Relaxed structures: SrBiBS4

One point defect at a time was put into SrBiBS4: Sr vacancy; S-on-Bi antisite; H interstitial. The perfect cell has 28 atoms. Its lattice was held, and the atoms relaxed.

SrBiBS4 (P-1), relaxed in r2SCAN:
{"group": "P-1", "cell": {"a": 6.2, "b": 7.598, "c": 7.867, "alpha": 78.84, "beta": 66.79, "gamma": 90.0}, "sites": [["B", "2i", 0.1058, 0.6572, 0.7886], ["Bi", "2i", 0.4563, 0.242, 0.0867], ["S", "2i", 0.0338, 0.8234, 0.9322], ["S", "2i", 0.1081, 0.4285, 0.2836], ["S", "2i", 0.3367, 0.948, 0.3266], ["S", "2i", 0.3919, 0.5716, 0.7165], ["Sr", "2i", 0.1827, 0.181, 0.6345]]}

SrBiBS4 (P-1), relaxed in PBEsol:
{"group": "P-1", "cell": {"a": 6.117, "b": 7.448, "c": 7.627, "alpha": 100.97, "beta": 113.64, "gamma": 90.0}, "sites": [["B", "2i", 0.1048, 0.6505, 0.2096], ["Bi", "2i", 0.4685, 0.2437, 0.9367], ["S", "2i", 0.0333, 0.8253, 0.0665], ["S", "2i", 0.1147, 0.4367, 0.7199], ["S", "2i", 0.3425, 0.9399, 0.685], ["S", "2i", 0.3948, 0.5633, 0.2802], ["Sr", "2i", 0.1858, 0.186, 0.3716]]}

A neutral Sr vacancy in SrBiBS4 (P-1), 28-atom cell, relaxed in r2SCAN:
27
Lattice="7.2308 -3.1 -0.0001 5.6313 3.1 7.4281 -1.5995 -6.2 7.4282" pbc="T T T"
S 6.003 -2.635 1.746
B 4.5 -2.883 2.692
S 3.631 -1.321 3.078
S 4.122 -4.564 3.225
S 1.79 -1.692 4.065
S 8.729 -1.569 4.163
B 8.224 -3.219 4.627
Bi 6.696 -0.454 5.48
S 6.763 -3.477 5.634
Bi 6.315 -6.553 5.749
Sr 3.043 -3.41 6.289
Sr 10.414 0.03 6.279
S 3.764 -6.21 6.907
S 3.495 0.164 7.122
S 7.725 -0.299 7.726
S 7.715 -6.112 7.857
S 5.035 -3.165 8.563
Sr 8.063 -3.141 8.628
Bi 5.015 -5.885 9.128
Bi 4.602 0.471 9.343
B 3.779 -3.05 9.9
S 10.313 -4.573 10.463
S 3.141 -4.552 10.594
S 6.692 -1.669 11.765
S 6.667 -4.705 11.897
B 5.971 -3.146 12.502
S 4.677 -2.982 13.754

A neutral Sr vacancy in SrBiBS4 (P-1), 28-atom cell, relaxed in PBEsol:
27
Lattice="6.9871 -3.0587 -0.001 5.4405 3.0587 7.2843 -1.5465 -6.1175 7.2853" pbc="T T T"
S 5.871 -2.672 1.673
B 4.381 -2.91 2.649
S 3.534 -1.328 3.027
S 4.054 -4.588 3.212
S 1.649 -1.649 3.986
S 8.363 -1.477 4.048
B 7.865 -3.121 4.533
Bi 6.323 -0.344 5.394
Bi 6.039 -6.399 5.578
S 6.431 -3.357 5.591
Sr 3.02 -3.34 6.086
Sr 10.079 0.005 6.115
S 3.582 -6.152 6.783
S 3.427 0.102 6.903
S 7.482 -5.993 7.701
S 7.394 -0.238 7.656
S 4.845 -3.167 8.431
Sr 7.807 -3.082 8.501
Bi 4.925 -5.872 8.989
Bi 4.616 0.361 9.124
B 3.623 -3.06 9.793
S 9.935 -4.52 10.306
S 3.019 -4.554 10.532
S 6.472 -1.591 11.394
S 6.476 -4.632 11.624
B 5.794 -3.056 12.188
S 4.566 -2.892 13.501

A neutral S-on-Bi antisite in SrBiBS4 (P-1), 28-atom cell, spin-polarized, relaxed in r2SCAN:
28
Lattice="7.2308 -3.1 -0.0001 5.6313 3.1 7.4281 -1.5995 -6.2 7.4282" pbc="T T T"
S 6.359 -3.256 1.382
Sr 2.19 0.016 1.417
B 5.059 -3.167 2.634
S 4.414 -4.731 3.284
S 4.387 -1.63 3.264
S 1.136 -1.571 4.2
S 8.515 -1.552 4.21
B 7.805 -3.09 4.844
Bi 6.677 -0.088 5.54
Bi 6.695 -6.234 5.69
Sr 3.344 -2.954 6.011
S 6.507 -3.037 6.078
Sr 10.465 -0.028 6.19
S 3.336 0.049 7.038
S 3.361 -6.136 7.227
S 8.079 -6.207 7.78
S 7.808 0.03 7.807
S 4.952 -2.806 8.638
Sr 7.992 -3.248 8.824
S 4.273 -6.035 9.035
Bi 4.654 0.076 9.202
B 3.676 -3.067 9.843
S 3.117 -4.767 10.257
S 10.083 -4.86 10.73
S 6.791 -4.607 11.735
S 6.762 -1.545 11.739
B 6.084 -3.087 12.375
S 4.754 -3.069 13.587

A neutral S-on-Bi antisite in SrBiBS4 (P-1), 28-atom cell, spin-polarized, relaxed in PBEsol:
28
Lattice="6.9871 -3.0587 -0.001 5.4405 3.0587 7.2843 -1.5465 -6.1175 7.2853" pbc="T T T"
S 6.159 -3.178 1.328
Sr 2.158 0.082 1.409
B 4.904 -3.124 2.628
S 4.302 -4.699 3.274
S 4.25 -1.572 3.251
S 1.108 -1.589 4.065
S 8.212 -1.52 4.081
B 7.553 -3.069 4.723
Bi 6.245 -0.151 5.387
Bi 6.355 -6.204 5.55
Sr 3.207 -2.976 5.88
S 6.287 -3.027 5.999
Sr 10.064 -0.012 6.029
S 3.363 0.061 6.782
S 3.337 -6.038 7.058
S 7.776 -6.136 7.653
S 7.396 0.047 7.712
S 4.77 -2.708 8.494
Sr 7.761 -3.256 8.711
S 4.26 -5.891 8.872
Bi 4.74 0.132 8.955
B 3.527 -2.985 9.738
S 3.024 -4.71 10.108
S 9.669 -4.808 10.689
S 6.477 -4.603 11.43
S 6.542 -1.527 11.436
B 5.857 -3.062 12.083
S 4.58 -3.001 13.35

A neutral H interstitial in SrBiBS4 (P-1), 28-atom cell, relaxed in r2SCAN:
{"group": "P-1", "cell": {"a": 7.867, "b": 9.807, "c": 9.807, "alpha": 101.57, "beta": 113.52, "gamma": 95.69}, "sites": [["B", "2i", 0.1707, 0.9796, 0.6086], ["B", "2i", 0.2143, 0.479, 0.1343], ["Bi", "2i", 0.0811, 0.1552, 0.9106], ["Bi", "2i", 0.0853, 0.6556, 0.4125], ["H", "1b", 0, 0, 0.5], ["S", "2i", 0.0664, 0.8428, 0.6732], ["S", "2i", 0.0689, 0.3555, 0.1758], ["S", "2i", 0.2686, 0.1623, 0.7305], ["S", "2i", 0.2798, 0.9164, 0.4784], ["S", "2i", 0.286, 0.6642, 0.2337], ["S", "2i", 0.2865, 0.4138, 0.9841], ["S", "2i", 0.3215, 0.0531, 0.1047], ["S", "2i", 0.326, 0.5569, 0.609], ["Sr", "2i", 0.365, 0.249, 0.4304], ["Sr", "2i", 0.3698, 0.7516, 0.9337]]}

A neutral H interstitial in SrBiBS4 (P-1), 28-atom cell, relaxed in PBEsol:
{"group": "P-1", "cell": {"a": 7.627, "b": 9.593, "c": 9.638, "alpha": 73.7, "beta": 83.83, "gamma": 66.95}, "sites": [["B", "2i", 0.0656, 0.6049, 0.52], ["B", "2i", 0.4152, 0.8731, 0.983], ["Bi", "2i", 0.1426, 0.4067, 0.8515], ["Bi", "2i", 0.3526, 0.0963, 0.6509], ["H", "1g", 0, 0.5, 0.5], ["S", "2i", 0.0408, 0.7316, 0.3349], ["S", "2i", 0.106, 0.326, 0.3396], ["S", "2i", 0.1913, 0.0274, 0.9161], ["S", "2i", 0.1984, 0.607, 0.9585], ["S", "2i", 0.2981, 0.8954, 0.5454], ["S", "2i", 0.3087, 0.4711, 0.5842], ["S", "2i", 0.3942, 0.1759, 0.1443], ["S", "2i", 0.4433, 0.7719, 0.1711], ["Sr", "2i", 0.0629, 0.0616, 0.249], ["Sr", "2i", 0.4401, 0.4331, 0.2542]]}
